Relaxed structures: Pmc21 AlInN2(100) [wurtzite (11-20)] on R-3m B6P(0001)

2 cells of AlInN2(100) on 2 of B6P(0001), with [010] along [11-20]; the film is strained by +3.6% and −3.6% in the plane and +0.0% along its normal. The learned potential PET-MAD placed the film on the substrate, for up to three pairs of terminations. DFT then relaxed up to 6 Å on each side of the interface, with the rest of the substrate held and the rest of the film rigid, and the same atoms of each slab alone.

The interface (24 Al, 120 B, 24 In, 48 N and 20 P atoms), relaxed in r2SCAN+rVV10:
236
Lattice="5.9723 0 0 0 10.3443 0 0 0 51.2" pbc="T T F"
B 0 0.937 6.745
B 2.179 4.708 6.742
B 3.797 4.709 6.738
B 2.986 6.109 6.745
B 0.811 9.881 6.738
B 5.165 9.88 6.742
P 2.985 1.721 6.897
P 5.971 6.893 6.897
B 1.473 0.852 7.64
B 4.499 0.851 7.641
B 2.989 3.469 7.635
B 1.513 6.023 7.641
B 4.459 6.024 7.64
B 0.003 8.642 7.635
B 5.971 1.648 8.302
B 1.56 4.348 8.296
B 4.412 4.348 8.294
B 2.985 6.82 8.302
B 1.426 9.52 8.294
B 4.546 9.52 8.296
P 0 3.45 8.846
P 2.986 8.622 8.846
B 0.932 0.535 9.335
B 5.039 0.537 9.336
B 2.987 4.093 9.331
B 2.053 5.709 9.336
B 3.918 5.707 9.335
B 0.001 9.265 9.331
B 2.04 1.177 10.499
B 3.93 1.177 10.498
B 2.985 2.813 10.496
B 0.944 6.349 10.498
B 5.026 6.35 10.499
B 5.971 7.985 10.496
P 0 3.447 11.074
P 2.986 8.619 11.074
B 2.986 0.114 11.545
B 1.591 2.529 11.545
B 4.381 2.529 11.545
B 0 5.286 11.545
B 1.395 7.702 11.545
B 4.577 7.702 11.545
B 1.591 0.919 12.218
B 4.381 0.919 12.218
B 2.986 3.335 12.218
B 1.395 6.091 12.218
B 4.577 6.091 12.218
B 0 8.507 12.218
P 0 0 12.731
P 2.986 5.172 12.731
B 2.986 0.641 13.269
B 2.049 2.265 13.269
B 3.924 2.265 13.269
B 0 5.814 13.269
B 0.937 7.438 13.269
B 5.035 7.438 13.269
B 0.937 2.907 14.431
B 5.035 2.907 14.431
B 0 4.531 14.431
B 2.049 8.079 14.431
B 3.924 8.079 14.431
B 2.986 9.703 14.431
P 0 0 14.969
P 2.986 5.172 14.969
B 0 1.837 15.483
B 1.395 4.253 15.483
B 4.577 4.253 15.483
B 2.986 7.01 15.483
B 1.591 9.425 15.483
B 4.381 9.425 15.483
B 1.395 2.643 16.156
B 4.577 2.643 16.156
B 0 5.059 16.156
B 1.591 7.815 16.156
B 4.381 7.815 16.156
B 2.986 10.231 16.156
P 2.986 1.724 16.669
P 0 6.896 16.669
B 0 2.365 17.207
B 0.937 3.989 17.207
B 5.035 3.989 17.207
B 2.986 7.538 17.207
B 2.049 9.162 17.207
B 3.924 9.162 17.207
B 0 1.083 18.369
B 2.049 4.631 18.369
B 3.924 4.631 18.369
B 2.986 6.255 18.369
B 0.937 9.803 18.369
B 5.035 9.803 18.369
P 2.986 1.724 18.907
P 0 6.896 18.907
B 1.395 0.805 19.421
B 4.577 0.805 19.421
B 2.986 3.562 19.421
B 1.591 5.977 19.421
B 4.381 5.977 19.421
B 0 8.734 19.421
B 0 1.611 20.094
B 1.591 4.367 20.094
B 4.381 4.367 20.094
B 2.986 6.783 20.094
B 1.395 9.539 20.094
B 4.577 9.539 20.094
P 0.002 3.448 20.59
P 2.988 8.621 20.607
B 5.028 0.54 21.15
B 2.985 4.086 21.141
B 2.043 5.711 21.14
B 3.917 5.718 21.145
B 0.002 9.262 21.148
B 0.935 0.54 21.154
B 2.035 1.173 22.342
B 3.916 1.178 22.329
B 2.989 2.815 22.314
B 0.927 6.345 22.296
B 5.024 6.369 22.308
B 0.009 7.978 22.312
P 0.009 3.455 22.817
P 2.997 8.618 22.856
B 4.414 2.539 23.342
B 5.946 5.28 23.343
B 2.983 0.103 23.404
B 1.586 2.545 23.375
B 1.41 7.678 23.355
B 4.598 7.724 23.379
B 4.416 0.916 24.02
B 3.007 3.369 24
B 1.376 6.047 23.998
B 4.56 6.11 24.016
B 0.046 8.511 24.029
B 1.574 0.931 24.074
P 2.963 5.184 24.572
P 5.967 10.327 24.621
B 2.091 2.307 25.014
B 3.963 2.314 25.03
B 2.986 0.743 25.095
B 5.952 5.804 25.055
B 0.984 7.369 25.063
B 5.148 7.411 25.12
N 3.08 5.362 26.295
N 4.474 2.786 26.398
N 4.442 7.926 26.368
N 3.096 0.235 26.525
Al 4.904 4.631 26.535
Al 2.639 7.254 26.513
Al 4.767 9.755 26.644
Al 2.75 2.09 26.914
In 5.721 2.017 28.014
In 1.813 4.661 28.004
In 5.684 7.172 28.047
In 1.807 9.737 28.058
N 5.642 5.006 28.227
N 1.879 7.57 28.222
N 5.667 10.18 28.223
N 1.817 2.509 28.403
N 2.96 0.061 29.75
N 4.571 2.641 29.739
N 2.963 5.238 29.737
Al 4.705 4.513 29.805
Al 2.829 7.101 29.808
N 4.566 7.837 29.755
Al 4.71 9.702 29.815
Al 2.831 1.93 29.867
In 5.726 1.988 31.429
N 1.904 2.376 31.429
In 1.804 4.543 31.431
N 5.632 4.993 31.43
In 5.726 7.16 31.429
N 1.904 7.548 31.429
In 1.804 9.715 31.431
N 5.632 10.165 31.43
N 2.961 0.056 33.074
Al 2.818 1.919 33.073
N 4.551 2.667 33.073
Al 4.71 4.529 33.073
N 2.961 5.229 33.074
Al 2.818 7.091 33.073
N 4.551 7.839 33.073
Al 4.71 9.701 33.073
In 5.726 1.988 34.717
N 1.904 2.376 34.717
In 1.804 4.543 34.718
N 5.632 4.993 34.717
In 5.726 7.16 34.717
N 1.904 7.548 34.717
In 1.804 9.715 34.718
N 5.632 10.165 34.717
N 2.961 0.056 36.362
Al 2.818 1.919 36.361
N 4.551 2.667 36.361
Al 4.71 4.529 36.361
N 2.961 5.229 36.362
Al 2.818 7.091 36.361
N 4.551 7.839 36.361
Al 4.71 9.701 36.361
In 5.726 1.988 38.004
N 1.904 2.376 38.004
In 1.804 4.543 38.006
N 5.632 4.993 38.005
In 5.726 7.16 38.004
N 1.904 7.548 38.004
In 1.804 9.715 38.006
N 5.632 10.165 38.005
N 2.961 0.056 39.649
Al 2.818 1.919 39.648
N 4.551 2.667 39.648
Al 4.71 4.529 39.649
N 2.961 5.229 39.649
Al 2.818 7.091 39.648
N 4.551 7.839 39.648
Al 4.71 9.701 39.649
In 5.72 1.985 41.282
N 1.9 2.39 41.276
In 1.803 4.562 41.291
N 5.624 4.984 41.279
In 5.72 7.157 41.282
N 1.9 7.562 41.276
In 1.803 9.735 41.291
N 5.624 10.156 41.279
Al 2.801 1.952 42.941
Al 4.724 4.539 42.944
Al 2.801 7.124 42.941
Al 4.724 9.711 42.944
N 2.985 0.091 42.961
N 4.537 2.677 42.958
N 2.985 5.263 42.961
N 4.537 7.849 42.958
In 5.8 1.925 44.474
N 1.857 2.441 44.491
In 1.724 4.513 44.48
N 5.664 5.024 44.497
In 5.8 7.097 44.474
N 1.857 7.613 44.491
In 1.724 9.685 44.48
N 5.664 10.196 44.497

The strained slab of Pmc21 AlInN2(100) [wurtzite (11-20)] alone (24 Al, 24 In and 48 N atoms), relaxed in r2SCAN+rVV10:
96
Lattice="5.9723 0 0 0 10.3443 0 0 0 32" pbc="T T F"
N 2.931 0.154 6.978
N 4.577 2.741 6.978
N 2.931 5.326 6.978
N 4.577 7.913 6.978
Al 3.032 1.896 7.301
Al 4.475 4.482 7.302
Al 3.032 7.068 7.301
Al 4.475 9.654 7.302
In 5.75 2.024 8.574
In 1.758 4.609 8.575
In 5.75 7.196 8.574
In 1.758 9.781 8.575
N 1.9 2.446 8.696
N 5.609 5.033 8.695
N 1.9 7.618 8.696
N 5.609 10.206 8.695
N 2.942 0.086 10.284
Al 2.822 1.953 10.329
N 4.564 2.679 10.28
Al 4.687 4.547 10.331
N 2.942 5.258 10.284
Al 2.822 7.125 10.329
N 4.564 7.851 10.28
Al 4.687 9.719 10.331
In 5.714 2.013 11.941
N 1.892 2.401 11.941
In 1.792 4.569 11.943
N 5.62 5.019 11.942
In 5.714 7.185 11.941
N 1.892 7.574 11.941
In 1.792 9.741 11.943
N 5.62 10.191 11.942
N 2.949 0.082 13.586
Al 2.806 1.944 13.586
N 4.54 2.692 13.585
Al 4.698 4.555 13.586
N 2.949 5.254 13.586
Al 2.806 7.117 13.586
N 4.54 7.865 13.585
Al 4.698 9.727 13.586
In 5.714 2.013 15.229
N 1.892 2.401 15.229
In 1.792 4.569 15.23
N 5.62 5.019 15.23
In 5.714 7.185 15.229
N 1.892 7.574 15.229
In 1.792 9.741 15.23
N 5.62 10.191 15.23
N 2.949 0.082 16.874
Al 2.806 1.944 16.873
N 4.54 2.692 16.873
Al 4.698 4.555 16.873
N 2.949 5.254 16.874
Al 2.806 7.117 16.873
N 4.54 7.865 16.873
Al 4.698 9.727 16.873
In 5.714 2.013 18.517
N 1.892 2.401 18.517
In 1.792 4.569 18.518
N 5.62 5.019 18.517
In 5.714 7.185 18.517
N 1.892 7.574 18.517
In 1.792 9.741 18.518
N 5.62 10.191 18.517
N 2.949 0.082 20.162
Al 2.806 1.944 20.161
N 4.54 2.692 20.161
Al 4.698 4.555 20.161
N 2.949 5.254 20.162
Al 2.806 7.117 20.161
N 4.54 7.865 20.161
Al 4.698 9.727 20.161
In 5.708 2.011 21.794
N 1.888 2.416 21.788
In 1.791 4.588 21.803
N 5.612 5.009 21.791
In 5.708 7.183 21.794
N 1.888 7.588 21.788
In 1.791 9.76 21.803
N 5.612 10.181 21.791
N 2.973 0.116 23.474
Al 2.789 1.978 23.454
N 4.526 2.703 23.471
Al 4.712 4.565 23.456
N 2.973 5.289 23.474
Al 2.789 7.15 23.454
N 4.526 7.875 23.471
Al 4.712 9.737 23.456
In 5.788 1.951 24.986
N 1.845 2.467 25.003
In 1.712 4.538 24.992
N 5.652 5.05 25.009
In 5.788 7.123 24.986
N 1.845 7.639 25.003
In 1.712 9.71 24.992
N 5.652 10.222 25.009

The interface (24 Al, 120 B, 24 In, 48 N and 20 P atoms), relaxed in r2SCAN+rVV10:
236
Lattice="5.9723 0 0 0 10.3443 0 0 0 51.2" pbc="T T F"
B 0 0.937 6.645
B 2.179 4.708 6.641
B 3.797 4.709 6.637
B 2.986 6.109 6.645
B 0.811 9.881 6.637
B 5.165 9.88 6.641
P 2.985 1.721 6.797
P 5.971 6.893 6.797
B 1.473 0.852 7.539
B 4.499 0.851 7.541
B 2.989 3.469 7.534
B 1.513 6.023 7.541
B 4.459 6.024 7.539
B 0.003 8.642 7.534
B 5.971 1.648 8.201
B 1.56 4.348 8.195
B 4.412 4.348 8.194
B 2.985 6.82 8.201
B 1.426 9.52 8.194
B 4.546 9.52 8.195
P 0 3.45 8.746
P 2.986 8.622 8.746
B 0.932 0.535 9.234
B 5.039 0.537 9.235
B 2.987 4.093 9.231
B 2.053 5.709 9.235
B 3.918 5.707 9.234
B 0.001 9.265 9.231
B 2.04 1.177 10.398
B 3.93 1.177 10.398
B 2.985 2.813 10.396
B 0.944 6.349 10.398
B 5.026 6.35 10.398
B 5.971 7.985 10.396
P 0 3.447 10.973
P 2.986 8.619 10.973
B 2.986 0.114 11.445
B 1.591 2.529 11.445
B 4.381 2.529 11.445
B 0 5.286 11.445
B 1.395 7.702 11.445
B 4.577 7.702 11.445
B 1.591 0.919 12.117
B 4.381 0.919 12.117
B 2.986 3.335 12.117
B 1.395 6.091 12.117
B 4.577 6.091 12.117
B 0 8.507 12.117
P 0 0 12.631
P 2.986 5.172 12.631
B 2.986 0.641 13.169
B 2.049 2.265 13.169
B 3.924 2.265 13.169
B 0 5.814 13.169
B 0.937 7.438 13.169
B 5.035 7.438 13.169
B 0.937 2.907 14.331
B 5.035 2.907 14.331
B 0 4.531 14.331
B 2.049 8.079 14.331
B 3.924 8.079 14.331
B 2.986 9.703 14.331
P 0 0 14.869
P 2.986 5.172 14.869
B 0 1.837 15.382
B 1.395 4.253 15.382
B 4.577 4.253 15.382
B 2.986 7.01 15.382
B 1.591 9.425 15.382
B 4.381 9.425 15.382
B 1.395 2.643 16.055
B 4.577 2.643 16.055
B 0 5.059 16.055
B 1.591 7.815 16.055
B 4.381 7.815 16.055
B 2.986 10.231 16.055
P 2.986 1.724 16.569
P 0 6.896 16.569
B 0 2.365 17.107
B 0.937 3.989 17.107
B 5.035 3.989 17.107
B 2.986 7.538 17.107
B 2.049 9.162 17.107
B 3.924 9.162 17.107
B 0 1.083 18.269
B 2.049 4.631 18.269
B 3.924 4.631 18.269
B 2.986 6.255 18.269
B 0.937 9.803 18.269
B 5.035 9.803 18.269
P 2.986 1.724 18.807
P 0 6.896 18.807
B 1.395 0.805 19.32
B 4.577 0.805 19.32
B 2.986 3.562 19.32
B 1.591 5.977 19.32
B 4.381 5.977 19.32
B 0 8.734 19.32
B 0 1.611 19.993
B 1.591 4.367 19.993
B 4.381 4.367 19.993
B 2.986 6.783 19.993
B 1.395 9.539 19.993
B 4.577 9.539 19.993
P 5.968 3.45 20.494
P 2.985 8.62 20.503
B 0.952 0.536 21.028
B 2.992 4.086 21.043
B 2.039 5.718 21.048
B 5.963 9.262 21.048
B 5.056 0.542 21.053
B 3.923 5.712 21.056
B 2.075 1.162 22.17
B 3.972 1.19 22.233
B 3.012 2.788 22.193
B 0.918 6.361 22.218
B 5.035 6.357 22.237
B 5.925 7.998 22.234
P 5.969 3.449 22.727
P 2.962 8.621 22.745
B 3.013 0.118 23.239
B 1.585 2.507 23.185
B 4.387 2.554 23.306
B 0.012 5.265 23.298
B 1.357 7.729 23.255
B 4.518 7.684 23.306
B 1.568 0.881 23.858
B 2.95 3.335 23.889
B 1.406 6.1 23.918
B 4.572 6.051 23.933
B 4.401 0.964 23.99
B 5.898 8.52 23.952
P 2.97 5.157 24.345
P 0.037 0.006 24.602
B 2.931 0.721 24.879
B 1.983 2.232 24.854
B 0.862 7.406 24.858
B 3.725 2.271 25.148
B 0.106 5.84 25.095
B 4.993 7.355 25.08
In 0.413 2.845 26.298
N 0.171 5.107 26.439
In 3.803 9.808 26.367
N 0.076 10.294 26.369
N 4.224 2.687 26.493
N 4.383 7.657 26.509
In 3.977 5.052 26.567
In 0.734 8.209 26.774
Al 1.169 0.32 28.11
N 1.405 2.119 28.116
Al 3.155 2.772 28.129
Al 1.144 5.377 28.133
Al 3.25 7.853 28.242
N 2.804 9.694 28.222
N 2.849 4.619 28.253
N 1.538 7.155 28.348
N 0.258 10.125 29.739
In 4.073 0.159 29.754
N 4.035 2.314 29.785
In 0.216 2.736 29.761
N 0.263 4.899 29.787
In 4.116 5.301 29.815
In 0.239 7.951 29.822
N 4.114 7.473 29.855
Al 1.215 0.201 31.436
N 1.358 2.064 31.437
Al 3.106 2.763 31.436
N 2.948 4.626 31.435
Al 1.215 5.374 31.436
N 1.358 7.236 31.437
Al 3.106 7.935 31.436
N 2.948 9.798 31.435
In 4.123 0.133 33.079
N 4.028 2.3 33.08
In 0.201 2.749 33.08
N 0.301 4.917 33.079
In 4.123 5.305 33.079
N 4.028 7.472 33.08
In 0.201 7.921 33.08
N 0.301 10.089 33.079
Al 1.215 0.201 34.723
N 1.358 2.064 34.724
Al 3.106 2.763 34.723
N 2.948 4.626 34.723
Al 1.215 5.374 34.723
N 1.358 7.236 34.724
Al 3.106 7.935 34.723
N 2.948 9.798 34.723
In 4.123 0.133 36.366
N 4.028 2.3 36.367
In 0.201 2.749 36.368
N 0.301 4.917 36.367
In 4.123 5.305 36.366
N 4.028 7.472 36.367
In 0.201 7.921 36.368
N 0.301 10.089 36.367
Al 1.215 0.201 38.011
N 1.358 2.064 38.012
Al 3.106 2.763 38.011
N 2.948 4.626 38.011
Al 1.215 5.374 38.011
N 1.358 7.236 38.012
Al 3.106 7.935 38.011
N 2.948 9.798 38.011
In 4.123 0.133 39.654
N 4.028 2.3 39.655
In 0.201 2.749 39.655
N 0.301 4.917 39.654
In 4.123 5.305 39.654
N 4.028 7.472 39.655
In 0.201 7.921 39.655
N 0.301 10.089 39.654
Al 1.231 0.193 41.262
N 1.347 2.06 41.313
Al 3.096 2.77 41.261
N 2.976 4.641 41.315
Al 1.231 5.365 41.262
N 1.347 7.232 41.313
Al 3.096 7.942 41.261
N 2.976 9.813 41.315
N 4.022 2.278 42.899
N 0.304 4.866 42.897
N 4.022 7.45 42.899
N 0.304 10.038 42.897
In 4.161 0.118 43.019
In 0.167 2.706 43.02
In 4.161 5.29 43.019
In 0.167 7.878 43.02
Al 1.442 0.241 44.278
Al 2.884 2.828 44.28
Al 1.442 5.414 44.278
Al 2.884 8 44.28
N 1.343 1.98 44.605
N 2.983 4.567 44.606
N 1.343 7.153 44.605
N 2.983 9.739 44.606

The strained slab of Pmc21 AlInN2(100) [wurtzite (11-20)] alone (24 Al, 24 In and 48 N atoms), relaxed in r2SCAN+rVV10:
96
Lattice="5.9723 0 0 0 10.3443 0 0 0 32" pbc="T T F"
In 4.179 0.188 6.992
N 4.07 2.269 6.995
In 0.131 2.774 6.99
N 0.241 4.855 6.997
In 4.179 5.36 6.992
N 4.07 7.441 6.995
In 0.131 7.946 6.99
N 0.241 10.027 6.997
Al 1.191 0.167 8.542
N 1.384 2.026 8.524
Al 3.12 2.752 8.541
N 2.927 4.611 8.525
Al 1.191 5.339 8.542
N 1.384 7.199 8.524
Al 3.12 7.924 8.541
N 2.927 9.783 8.525
In 4.112 0.137 10.192
N 4.019 2.31 10.216
In 0.199 2.731 10.187
N 0.293 4.904 10.218
In 4.112 5.309 10.192
N 4.019 7.483 10.216
In 0.199 7.903 10.187
N 0.293 10.076 10.218
Al 1.213 0.203 11.839
N 1.356 2.065 11.84
Al 3.104 2.765 11.839
N 2.946 4.627 11.839
Al 1.213 5.375 11.839
N 1.356 7.237 11.84
Al 3.104 7.937 11.839
N 2.946 9.799 11.839
In 4.12 0.134 13.482
N 4.026 2.301 13.483
In 0.199 2.751 13.484
N 0.299 4.918 13.482
In 4.12 5.306 13.482
N 4.026 7.473 13.483
In 0.199 7.923 13.484
N 0.299 10.09 13.482
Al 1.213 0.203 15.126
N 1.356 2.065 15.127
Al 3.104 2.765 15.127
N 2.946 4.627 15.126
Al 1.213 5.375 15.126
N 1.356 7.237 15.127
Al 3.104 7.937 15.127
N 2.946 9.799 15.126
In 4.12 0.134 16.77
N 4.026 2.301 16.77
In 0.199 2.751 16.771
N 0.299 4.918 16.77
In 4.12 5.306 16.77
N 4.026 7.473 16.77
In 0.199 7.923 16.771
N 0.299 10.09 16.77
Al 1.213 0.203 18.414
N 1.356 2.065 18.415
Al 3.104 2.765 18.414
N 2.946 4.627 18.414
Al 1.213 5.375 18.414
N 1.356 7.237 18.415
Al 3.104 7.937 18.414
N 2.946 9.799 18.414
In 4.12 0.134 20.057
N 4.026 2.301 20.058
In 0.199 2.751 20.059
N 0.299 4.918 20.057
In 4.12 5.306 20.057
N 4.026 7.473 20.058
In 0.199 7.923 20.059
N 0.299 10.09 20.057
Al 1.229 0.194 21.665
N 1.345 2.062 21.716
Al 3.094 2.772 21.664
N 2.974 4.642 21.718
Al 1.229 5.366 21.665
N 1.345 7.234 21.716
Al 3.094 7.944 21.664
N 2.974 9.814 21.718
N 4.02 2.279 23.302
N 0.302 4.867 23.3
N 4.02 7.451 23.302
N 0.302 10.039 23.3
In 4.159 0.119 23.423
In 0.165 2.707 23.423
In 4.159 5.291 23.423
In 0.165 7.879 23.423
Al 1.44 0.243 24.682
Al 2.882 2.829 24.683
Al 1.44 5.415 24.682
Al 2.882 8.001 24.683
N 1.341 1.982 25.009
N 2.981 4.568 25.009
N 1.341 7.154 25.009
N 2.981 9.74 25.009
